Relaxed crystal structures

Cu2B2Se3S (C2), relaxed in r2SCAN:
{"group": "C2", "cell": {"a": 10.737, "b": 5.263, "c": 5.166, "beta": 117.81}, "sites": [["Cu", "4c", 0.1166, 0, 0.8531], ["B", "4c", 0.1214, 0.4779, 0.3818], ["Se", "2a", 0, 0.6847, 0], ["Se", "4c", 0.2494, 0.233, 0.2929], ["S", "2b", 0, 0.29, 0.5]]}
